Relaxed point defects in Zn3N2 (Ia-3)

Each is one defect in a periodic cell, named by the atoms that it adds and removes. Nearby atoms may have rearranged, and its site needn't be the most stable one. Unless it was free, the lattice is the bulk crystal's, which may come from another functional.

One interstitial H atom (HN32Zn48, charge +1), loosely relaxed in r2SCAN:
81
Lattice="0 0 -9.7159 0 9.7159 0 9.7159 0 0" pbc="T T T"
N 2.414 2.632 -9.695
N 9.691 4.851 -9.709
N 2.426 7.474 -9.702
Zn 6.3 3.67 -8.76
Zn 8.233 8.536 -8.779
Zn 3.413 1.212 -8.702
Zn 8.817 1.497 -8.684
Zn 1.399 6.074 -8.737
Zn 5.784 6.306 -8.551
Zn 0.971 3.456 -8.501
Zn 3.847 8.279 -8.492
Zn 6.043 0.981 -8.336
Zn 3.655 3.896 -8.267
Zn 8.47 5.879 -8.296
Zn 1.149 8.772 -8.199
N 4.854 2.426 -7.488
N 9.663 7.319 -7.463
N 2.586 0.025 -7.251
N 2.206 4.872 -7.304
N 7.062 4.87 -7.291
N 7.406 9.658 -7.318
N 9.649 2.429 -7.133
N 4.822 7.262 -7.088
Zn 8.56 3.987 -6.371
Zn 5.96 8.747 -6.353
Zn 1.162 1.055 -6.251
Zn 3.62 5.83 -6.283
Zn 8.07 1.381 -6.185
Zn 5.808 3.451 -6.064
Zn 3.898 1.445 -6.042
Zn 0.933 6.368 -6.04
Zn 8.647 8.327 -6.037
Zn 6.24 6.072 -5.854
Zn 1.474 3.723 -5.826
Zn 3.322 8.536 -5.796
N 2.437 2.274 -4.918
N 7.274 2.593 -4.87
N 9.707 4.837 -4.875
N 4.842 4.86 -4.851
N 0.056 9.651 -4.919
N 4.85 9.693 -4.865
N 2.376 7.105 -4.826
N 7.269 7.441 -4.811
H 9.157 0.506 -4.338
Zn 8.194 5.887 -3.985
Zn 6.375 1.11 -3.942
Zn 3.449 3.638 -3.877
Zn 1.371 8.519 -3.795
Zn 8.785 3.309 -3.737
Zn 5.71 8.199 -3.72
Zn 3.818 6.27 -3.635
Zn 1.277 1.58 -3.503
Zn 3.795 0.876 -3.353
Zn 6.06 3.838 -3.418
Zn 1.155 5.786 -3.41
Zn 8.304 8.38 -3.221
N 4.852 2.417 -2.623
N 0.038 7.254 -2.574
N 2.253 0.037 -2.426
N 2.606 4.834 -2.432
N 7.466 4.838 -2.432
N 7.09 9.694 -2.434
N 0.005 2.409 -2.258
N 4.825 7.278 -2.223
Zn 8.574 0.914 -1.542
Zn 6.019 5.804 -1.463
Zn 1.185 3.877 -1.411
Zn 3.613 8.711 -1.399
Zn 5.846 1.431 -1.217
Zn 3.883 3.383 -1.182
Zn 8.707 6.234 -1.215
Zn 0.937 8.213 -1.115
Zn 8.264 3.635 -1.008
Zn 3.379 6.016 -0.952
Zn 6.228 8.5 -0.976
Zn 1.492 1.141 -0.885
N 7.273 2.232 -0.02
N 4.842 4.846 -0.007
N 7.264 7.084 -0.021
N 4.824 9.714 -0.001
N 9.713 9.701 -0.014

One interstitial H atom (HN32Zn48, charge -1), relaxed in r2SCAN:
81
Lattice="0 0 -9.7159 0 9.7159 0 9.7159 0 0" pbc="T T T"
N 7.286 7.09 -9.71
N 2.432 7.495 -9.71
Zn 3.43 1.206 -8.78
Zn 6.297 3.649 -8.75
Zn 1.427 6.082 -8.73
Zn 8.289 8.528 -8.732
Zn 8.788 1.436 -8.52
Zn 0.966 3.438 -8.533
Zn 5.828 6.296 -8.515
Zn 3.882 8.291 -8.489
Zn 6.044 0.97 -8.288
Zn 3.657 3.89 -8.279
Zn 8.509 5.792 -8.273
Zn 1.177 8.796 -8.216
N 4.86 2.446 -7.503
N 9.702 7.2 -7.491
H 0.107 0.022 -7.283
N 2.232 4.854 -7.292
N 7.052 4.862 -7.291
N 2.778 9.707 -7.294
N 7.429 9.714 -7.283
N 9.691 2.525 -7.082
N 4.861 7.263 -7.075
Zn 1.184 0.929 -6.346
Zn 8.503 3.938 -6.301
Zn 3.658 5.812 -6.305
Zn 6.036 8.743 -6.294
Zn 3.883 1.415 -6.092
Zn 5.825 3.415 -6.063
Zn 8.778 8.288 -6.058
Zn 0.966 6.281 -6.04
Zn 8.286 1.196 -5.85
Zn 1.42 3.633 -5.851
Zn 6.294 6.069 -5.825
Zn 3.424 8.504 -5.797
N 2.42 2.207 -4.883
N 7.284 2.628 -4.867
N 4.85 4.853 -4.855
N 7.295 7.486 -4.856
N 9.667 0 -4.755
N 9.715 4.86 -4.84
N 2.419 7.084 -4.846
N 4.861 9.711 -4.84
Zn 6.302 1.193 -3.915
Zn 3.407 3.644 -3.911
Zn 8.274 6.064 -3.875
Zn 1.428 8.52 -3.875
Zn 0.956 1.44 -3.675
Zn 8.742 3.42 -3.678
Zn 3.885 6.293 -3.654
Zn 5.838 8.276 -3.647
Zn 3.663 0.963 -3.423
Zn 6.05 3.888 -3.418
Zn 1.192 5.814 -3.407
Zn 8.507 8.738 -3.383
N 4.851 2.432 -2.636
N 9.713 7.263 -2.617
N 2.242 0 -2.432
N 7.051 0 -2.433
N 2.636 4.85 -2.433
N 7.475 4.858 -2.427
N 9.711 2.449 -2.248
N 4.856 7.281 -2.228
Zn 8.515 0.967 -1.487
Zn 1.193 3.888 -1.455
Zn 6.052 5.831 -1.438
Zn 3.659 8.744 -1.435
Zn 5.839 1.44 -1.215
Zn 3.886 3.421 -1.209
Zn 8.742 6.292 -1.186
Zn 0.958 8.266 -1.184
Zn 1.434 1.192 -0.982
Zn 8.273 3.65 -0.979
Zn 3.408 6.058 -0.96
Zn 6.299 8.519 -0.954
N 9.676 9.713 -0.109
N 4.863 0.004 -0.024
N 7.294 2.227 0.001
N 2.423 2.63 -0.011
N 0 4.855 -0.021
N 4.854 4.857 -0.007
